Relaxed structures from a DFT study of the reaction GaCl3(g) + H* → GaCl2* + HCl(g) (exchange with a surface group; the molecule's Cl atom bonds to the surface group's H atom, and the rest of the molecule stays on the surface) at a surface Al atom on H-covered AlN(0001)

They can include metastable forms and reference structures, such as a clean host or a free molecule. Learned potentials proposed many of the starting structures, and made any amorphous part.

A slab (Al48B3Cl3F9GaH18N48), relaxed in r2SCAN+rVV10 with the first 45 atoms held:
130
Lattice="10.7519 0 0 -5.3759 9.3114 0 0 0 27.5" pbc="T T F"
F 3.006 1.156 6
F 8.248 2.026 6
F -0.502 3.026 6
F -2.37 4.259 6
F 2.872 5.129 6
F 4.874 6.13 6
F 3.006 7.363 6
F -2.504 8.233 6
F -0.502 9.234 6
B 3.584 0 6.457
B -1.792 3.104 6.457
B 3.584 6.208 6.457
H 8.96 0 6.987
H 0.896 1.552 6.987
H 6.272 1.552 6.987
H 3.584 3.104 6.987
H 0.896 4.656 6.987
H 6.272 4.656 6.987
H -1.792 6.208 6.987
H -4.48 7.76 6.987
H 0.896 7.76 6.987
N 3.584 0 7.997
N 8.96 0 7.997
N 0.896 1.552 7.997
N 6.272 1.552 7.997
N -1.792 3.104 7.997
N 3.584 3.104 7.997
N 0.896 4.656 7.997
N 6.272 4.656 7.997
N -1.792 6.208 7.997
N 3.584 6.208 7.997
N -4.48 7.76 7.997
N 0.896 7.76 7.997
Al 1.792 0 8.585
Al 7.168 0 8.585
Al -0.896 1.552 8.585
Al 4.48 1.552 8.585
Al 1.792 3.104 8.585
Al 7.168 3.104 8.585
Al -0.896 4.656 8.585
Al 4.48 4.656 8.585
Al -3.584 6.208 8.585
Al 1.792 6.208 8.585
Al -0.896 7.76 8.585
Al 4.48 7.76 8.585
N 1.786 0 10.47
N -0.892 1.548 10.476
N 4.483 1.556 10.468
N 1.793 3.102 10.462
N 7.163 3.102 10.474
N -0.895 4.661 10.475
N 4.481 4.651 10.473
N -3.583 6.209 10.46
N 1.786 6.209 10.473
N -0.892 7.755 10.467
N 4.482 7.764 10.475
N 1.79 9.31 10.461
Al 8.957 0 11.088
Al 0.899 1.548 11.093
Al 6.268 1.549 11.094
Al -1.793 3.104 11.085
Al 3.588 3.098 11.091
Al 0.897 4.656 11.084
Al 6.273 4.657 11.084
Al -1.79 6.215 11.093
Al 3.582 6.208 11.085
Al -4.478 7.761 11.092
Al 0.891 7.761 11.097
Al -1.789 9.31 11.081
N 8.954 0.003 12.963
N 0.902 1.547 12.973
N 6.267 1.546 12.966
N 3.586 3.096 12.965
N 8.959 3.103 12.997
N 0.9 4.652 12.957
N 6.275 4.66 12.954
N -1.792 6.219 12.965
N 3.581 6.208 12.993
N -4.475 7.761 12.966
N 0.889 7.763 12.973
N -1.79 9.309 12.97
Al 7.163 0 13.617
Al 4.481 1.546 13.608
Al 9.866 1.53 13.563
Al 1.799 3.107 13.592
Al 7.134 3.102 13.569
Al 4.495 4.633 13.565
Al -0.883 4.686 13.564
Al -3.58 6.207 13.607
Al 1.762 6.209 13.576
Al -0.897 7.763 13.618
Al 4.492 7.782 13.568
Al -3.574 9.303 13.59
N -0.887 4.667 15.448
N 1.792 0.001 15.479
N 7.173 0 15.472
N 4.483 1.548 15.483
N -0.886 1.552 15.478
N 1.793 3.098 15.458
N 7.157 3.11 15.457
N 4.49 4.651 15.451
N -3.583 6.208 15.46
N 1.779 6.193 15.472
N -0.9 7.766 15.499
N 4.474 7.77 15.457
Al -1.8 3.121 15.733
Al 3.583 6.204 15.743
Al 0.916 1.557 16.014
Al 3.587 0.006 16.057
Al 3.589 3.104 16.145
Al 6.273 7.736 16.146
Al 6.28 1.541 16.17
Al 0.895 4.635 16.165
Al 6.283 4.677 16.169
Al -1.808 6.209 16.17
Al 0.9 7.772 16.173
Al 3.559 9.305 16.176
H 0.918 1.546 17.74
H 6.345 1.585 17.747
H 3.54 3.156 17.717
H 0.844 4.54 17.743
H 6.247 4.655 17.746
H -1.796 6.1 17.744
H 6.214 7.762 17.718
H 9.037 0.047 17.752
H 0.965 7.73 17.752
Cl 3.522 0.021 18.31
Ga 1.634 1.123 19.202
Cl 2.275 2.83 20.259
Cl -4.906 9.03 20.256

A slab (Al48B3Cl2F9GaH17N48), relaxed in r2SCAN+rVV10 with the first 45 atoms held:
128
Lattice="10.7519 0 0 -5.3759 9.3114 0 0 0 27.5" pbc="T T F"
F 3.006 1.156 6
F 8.248 2.026 6
F -0.502 3.026 6
F -2.37 4.259 6
F 2.872 5.129 6
F 4.874 6.13 6
F 3.006 7.363 6
F -2.504 8.233 6
F -0.502 9.234 6
B 3.584 0 6.457
B -1.792 3.104 6.457
B 3.584 6.208 6.457
H 8.96 0 6.987
H 0.896 1.552 6.987
H 6.272 1.552 6.987
H 3.584 3.104 6.987
H 0.896 4.656 6.987
H 6.272 4.656 6.987
H -1.792 6.208 6.987
H -4.48 7.76 6.987
H 0.896 7.76 6.987
N 3.584 0 7.997
N 8.96 0 7.997
N 0.896 1.552 7.997
N 6.272 1.552 7.997
N -1.792 3.104 7.997
N 3.584 3.104 7.997
N 0.896 4.656 7.997
N 6.272 4.656 7.997
N -1.792 6.208 7.997
N 3.584 6.208 7.997
N -4.48 7.76 7.997
N 0.896 7.76 7.997
Al 1.792 0 8.585
Al 7.168 0 8.585
Al -0.896 1.552 8.585
Al 4.48 1.552 8.585
Al 1.792 3.104 8.585
Al 7.168 3.104 8.585
Al -0.896 4.656 8.585
Al 4.48 4.656 8.585
Al -3.584 6.208 8.585
Al 1.792 6.208 8.585
Al -0.896 7.76 8.585
Al 4.48 7.76 8.585
N 7.167 0 10.461
N -0.895 1.548 10.474
N 4.485 1.555 10.467
N 1.793 3.102 10.461
N 7.162 3.104 10.476
N -0.898 4.661 10.473
N 4.483 4.653 10.474
N -3.584 6.209 10.462
N 1.788 6.212 10.474
N -0.893 7.753 10.468
N 4.483 7.764 10.477
N -3.589 9.308 10.467
Al 8.957 0 11.091
Al 0.897 1.543 11.086
Al 6.269 1.55 11.094
Al -1.793 3.104 11.087
Al 3.59 3.099 11.085
Al 0.894 4.659 11.076
Al 6.273 4.659 11.091
Al -1.793 6.214 11.097
Al 3.585 6.208 11.088
Al -4.477 7.762 11.096
Al 0.89 7.763 11.096
Al -1.791 9.309 11.081
N 0.894 4.659 12.944
N 8.954 0.002 12.966
N 0.9 1.541 12.959
N 6.27 1.547 12.967
N -1.791 3.103 13.001
N 3.589 3.096 12.958
N 6.271 4.661 12.968
N -1.796 6.216 12.972
N 3.585 6.206 13.002
N -4.473 7.76 12.972
N 0.889 7.768 12.97
N -1.792 9.308 12.969
Al 7.164 0.001 13.621
Al -0.879 1.528 13.571
Al 4.482 1.541 13.596
Al 1.79 3.104 13.555
Al 7.138 3.103 13.574
Al 4.491 4.627 13.573
Al -0.883 4.685 13.567
Al -3.583 6.211 13.623
Al 1.76 6.212 13.564
Al -0.898 7.762 13.619
Al 4.496 7.785 13.575
Al -3.576 9.306 13.605
N 1.785 3.108 15.398
N 1.792 0.003 15.486
N 7.17 0.005 15.48
N -0.881 1.549 15.48
N 4.485 1.55 15.472
N 7.162 3.115 15.463
N 4.471 4.638 15.487
N -0.88 4.664 15.46
N 1.777 6.2 15.454
N 7.162 6.207 15.483
N -0.897 7.759 15.496
N 4.474 7.771 15.463
Al -1.792 3.113 15.738
Al 3.575 6.214 15.739
Al 0.926 1.57 16.076
Al 3.553 3.078 16.081
Al 0.912 4.634 16.124
Al -1.786 9.307 16.08
Al 6.278 1.546 16.166
Al 6.282 4.672 16.182
Al -1.804 6.21 16.175
Al 0.9 7.771 16.173
Al 6.273 7.751 16.176
Al 3.563 9.31 16.18
H 6.309 1.634 17.745
H 1.096 1.751 17.715
H 1.016 4.508 17.714
H 1.008 7.685 17.747
H 9.017 0.046 17.757
H 6.189 4.614 17.761
H -1.781 6.079 17.75
H 6.174 7.745 17.751
Cl 3.565 0.049 18.271
Ga 2.779 2.493 18.38
Cl 2.351 2.664 20.445
